Relaxed structures: R-3 CaSnF6(01-12) on F-43m AlAs(110)

3 cells of CaSnF6(01-12) on 4 of AlAs(110), with [01-1-1] along [001]; the film is strained by +3.2% and −3.8% in the plane and +0.8% along its normal. The learned potential PET-MAD placed the film on the substrate, for up to three pairs of terminations. DFT then relaxed up to 6 Å on each side of the interface, with the rest of the substrate held and the rest of the film rigid, and the same atoms of each slab alone.

The interface (36 Al, 36 As, 15 Ca, 90 F and 15 Sn atoms), relaxed in r2SCAN+rVV10:
192
Lattice="0 5.6672 0 -16.0292 0 0 0 0 50.4" pbc="T T F"
As -14.03 4.08 6.827
As -10.022 4.08 6.827
As -6.015 4.08 6.827
As -2.008 4.08 6.827
Al -12.025 5.238 7.506
Al -8.018 5.238 7.506
Al -4.011 5.238 7.506
Al -0.003 5.238 7.506
Al -14.025 2.849 8.949
Al -10.018 2.849 8.949
Al -6.01 2.849 8.949
Al -2.003 2.849 8.949
As -12.023 1.425 9.062
As -8.015 1.425 9.062
As -4.008 1.425 9.062
As -0.001 1.425 9.062
As -14.025 4.222 11.025
As -10.017 4.222 11.025
As -6.01 4.222 11.025
As -2.003 4.222 11.025
Al -12.02 5.653 11.065
Al -8.013 5.653 11.065
Al -4.006 5.653 11.065
Al 0.002 5.653 11.065
As -12.022 1.417 13.048
As -8.015 1.417 13.048
As -4.007 1.417 13.048
As 0 1.417 13.048
Al -14.026 2.834 13.048
Al -10.018 2.834 13.048
Al -6.011 2.834 13.048
Al -2.004 2.834 13.048
Al -12.022 0 15.052
Al -8.015 0 15.052
Al -4.007 0 15.052
Al 0 0 15.052
As -14.026 4.25 15.052
As -10.018 4.25 15.052
As -6.011 4.25 15.052
As -2.004 4.25 15.052
As -12.022 1.417 17.055
As -8.015 1.417 17.055
As -4.007 1.417 17.055
As 0 1.417 17.055
Al -14.026 2.834 17.055
Al -10.018 2.834 17.055
Al -6.011 2.834 17.055
Al -2.004 2.834 17.055
As -1.996 4.255 19.034
Al -8.03 5.645 19.036
Al -4.014 5.637 19.007
Al -16.007 5.662 19.048
Al -12.024 0.022 19.085
As -14.013 4.239 19.082
As -10.032 4.229 19.096
As -6.019 4.225 19.074
As -16.026 1.446 21.028
As -8.02 1.393 21.031
As -3.987 1.42 20.988
Al -1.979 2.843 21.037
As -12.044 1.458 21.107
Al -6.012 2.786 21.086
Al -10.014 2.844 21.161
Al -14.055 2.904 21.167
Al -3.976 5.225 22.499
Al -12.02 5.506 22.935
Al -7.896 5.45 22.853
Al -0.156 5.576 22.891
As -2.014 4.043 23.138
As -5.935 4.024 23.196
As -9.977 4.175 23.22
As -14.13 4.266 23.204
F -7.371 0.955 24.173
F -0.607 0.933 24.419
F -11.845 0.854 24.48
F -3.256 0.132 25.589
F -14.178 0.302 25.861
F -2.554 2.708 25.89
F -12.995 2.876 25.884
F -8.009 2.867 25.898
F -8.979 0.168 26.012
Ca -4.419 3.91 26.028
Ca -14.96 3.875 26.127
Sn -1.623 1.03 26.219
Sn -7.259 1.091 26.183
Ca -9.932 3.851 26.235
F -5.5 1.959 26.295
Sn -12.467 1.073 26.393
F -6.291 5.082 26.468
F -0.805 4.97 26.617
F -0.06 2.069 26.794
F -10.786 1.913 26.947
F -11.739 5 26.872
F -2.344 1.096 28.051
F -7.675 1.283 28.078
F -13.278 1.35 28.15
F -9.052 4.145 28.336
F -3.806 4.134 28.282
F -14.376 4.185 28.324
F -15.907 0.486 29.58
F -10.574 0.479 29.559
F -5.206 0.495 29.574
F -11.389 3.508 29.585
F -6.062 3.521 29.613
F -0.702 3.509 29.588
Ca -12.425 1.62 30.147
Ca -7.082 1.62 30.147
Ca -1.739 1.62 30.147
Sn -15.096 4.453 30.15
Sn -9.753 4.453 30.15
Sn -4.41 4.453 30.15
F -14.269 2.762 30.739
F -8.926 2.762 30.739
F -3.583 2.762 30.739
F -13.481 5.417 30.738
F -8.138 5.417 30.738
F -2.795 5.417 30.738
F -15.857 4.75 31.949
F -10.514 4.75 31.949
F -5.171 4.75 31.949
F -11.667 1.964 32.243
F -6.324 1.964 32.243
F -0.981 1.964 32.243
F -14.046 1.306 33.461
F -8.703 1.306 33.461
F -3.359 1.306 33.461
F -13.246 3.958 33.455
F -7.902 3.958 33.455
F -2.559 3.958 33.455
Sn -12.424 2.264 34.044
Sn -7.081 2.264 34.044
Sn -1.738 2.264 34.044
Ca -15.097 5.097 34.041
Ca -9.754 5.097 34.041
Ca -4.41 5.097 34.041
F -11.598 0.573 34.633
F -6.254 0.573 34.633
F -0.911 0.573 34.633
F -10.809 3.227 34.632
F -5.466 3.227 34.632
F -0.123 3.227 34.632
F -13.186 2.56 35.843
F -7.842 2.56 35.843
F -2.499 2.56 35.843
F -14.339 5.442 36.137
F -8.996 5.442 36.137
F -3.653 5.442 36.137
F -15.917 1.769 37.35
F -10.574 1.769 37.35
F -5.231 1.769 37.35
F -11.374 4.784 37.355
F -6.031 4.784 37.355
F -0.688 4.784 37.355
Sn -15.096 0.074 37.938
Sn -9.753 0.074 37.938
Sn -4.41 0.074 37.938
Ca -12.425 2.908 37.935
Ca -7.082 2.908 37.935
Ca -1.739 2.908 37.935
F -13.476 1.027 38.513
F -8.133 1.027 38.513
F -2.789 1.027 38.513
F -14.286 4.043 38.52
F -8.943 4.043 38.52
F -3.6 4.043 38.52
F -15.906 0.36 39.716
F -10.563 0.36 39.716
F -5.22 0.36 39.716
F -11.744 3.229 40.079
F -6.401 3.229 40.079
F -1.058 3.229 40.079
F -14.091 2.46 41.242
F -8.748 2.46 41.242
F -3.405 2.46 41.242
F -13.321 5.21 41.229
F -7.978 5.21 41.229
F -2.635 5.21 41.229
Ca -15.19 0.63 41.78
Ca -9.847 0.63 41.78
Ca -4.504 0.63 41.78
Sn -12.525 3.503 41.883
Sn -7.182 3.503 41.883
Sn -1.839 3.503 41.883
F -10.893 4.48 42.435
F -5.55 4.48 42.435
F -0.206 4.48 42.435
F -11.629 1.817 42.451
F -6.286 1.817 42.451
F -0.943 1.817 42.451
F -13.437 3.788 43.551
F -8.094 3.788 43.551
F -2.751 3.788 43.551

The strained slab of R-3 CaSnF6(01-12) alone (15 Ca, 90 F and 15 Sn atoms), relaxed in r2SCAN+rVV10:
120
Lattice="0 5.6672 0 -16.0292 0 0 0 0 32" pbc="T T F"
F -0.452 0.3 6.664
F -5.778 5.57 6.713
F -10.954 2.037 6.783
F -13.546 0.236 7.165
F -2.687 2.568 7.222
F -7.799 2.32 7.269
F -8.433 5.355 7.463
F -3.026 5.566 7.559
F -13.307 2.899 7.768
Sn -1.583 1.14 8.044
Ca -4.407 3.931 8.043
Ca -15.014 4.394 8.018
Sn -6.902 0.752 8.093
Sn -12.197 1.294 8.133
Ca -9.612 3.563 8.055
F -0.167 2.504 8.238
F -11.172 5.266 8.222
F -5.378 1.958 8.459
F -6.194 4.878 9.105
F -0.665 5.409 9.112
F -10.921 2.245 9.308
F -13.181 0.996 9.815
F -7.775 1.351 9.766
F -2.419 1.627 9.764
F -14.36 4.146 10.146
F -9.012 4.167 10.141
F -3.656 4.222 10.138
F -10.55 0.506 11.383
F -5.211 0.518 11.399
F -6.03 3.493 11.41
F -0.709 3.531 11.397
F -15.864 0.552 11.469
F -11.45 3.587 11.49
Ca -12.431 1.633 11.945
Ca -7.088 1.633 11.945
Ca -1.745 1.633 11.945
Sn -15.102 4.467 11.947
Sn -9.759 4.467 11.947
Sn -4.416 4.467 11.947
F -14.275 2.776 12.537
F -8.932 2.776 12.537
F -3.589 2.776 12.537
F -13.487 5.43 12.535
F -8.144 5.43 12.535
F -2.801 5.43 12.535
F -15.863 4.763 13.746
F -10.52 4.763 13.746
F -5.177 4.763 13.746
F -11.673 1.977 14.04
F -6.33 1.977 14.04
F -0.987 1.977 14.04
F -14.052 1.32 15.258
F -8.709 1.32 15.258
F -3.366 1.32 15.258
F -13.252 3.972 15.253
F -7.909 3.972 15.253
F -2.566 3.972 15.253
Sn -12.431 2.277 15.841
Sn -7.088 2.277 15.841
Sn -1.744 2.277 15.841
Ca -15.103 5.111 15.839
Ca -9.76 5.111 15.839
Ca -4.417 5.111 15.839
F -11.604 0.586 16.431
F -6.261 0.586 16.431
F -0.917 0.586 16.431
F -10.815 3.241 16.429
F -5.472 3.241 16.429
F -0.129 3.241 16.429
F -13.192 2.574 17.641
F -7.849 2.574 17.641
F -2.506 2.574 17.641
F -14.345 5.455 17.935
F -9.002 5.455 17.935
F -3.659 5.455 17.935
F -15.923 1.782 19.147
F -10.58 1.782 19.147
F -5.237 1.782 19.147
F -11.38 4.797 19.152
F -6.037 4.797 19.152
F -0.694 4.797 19.152
Sn -15.102 0.087 19.736
Sn -9.759 0.087 19.736
Sn -4.416 0.087 19.736
Ca -12.431 2.921 19.733
Ca -7.088 2.921 19.733
Ca -1.745 2.921 19.733
F -13.482 1.04 20.311
F -8.139 1.04 20.311
F -2.796 1.04 20.311
F -14.292 4.057 20.317
F -8.949 4.057 20.317
F -3.606 4.057 20.317
F -15.913 0.373 21.513
F -10.57 0.373 21.513
F -5.226 0.373 21.513
F -11.75 3.243 21.877
F -6.407 3.243 21.877
F -1.064 3.243 21.877
F -14.097 2.473 23.04
F -8.754 2.473 23.04
F -3.411 2.473 23.04
F -13.328 5.223 23.027
F -7.985 5.223 23.027
F -2.642 5.223 23.027
Ca -15.196 0.644 23.577
Ca -9.853 0.644 23.577
Ca -4.51 0.644 23.577
Sn -12.531 3.517 23.681
Sn -7.188 3.517 23.681
Sn -1.845 3.517 23.681
F -11.635 1.831 24.249
F -6.292 1.831 24.249
F -0.949 1.831 24.249
F -10.899 4.494 24.232
F -5.556 4.494 24.232
F -0.213 4.494 24.232
F -13.444 3.802 25.349
F -8.1 3.802 25.349
F -2.757 3.802 25.349
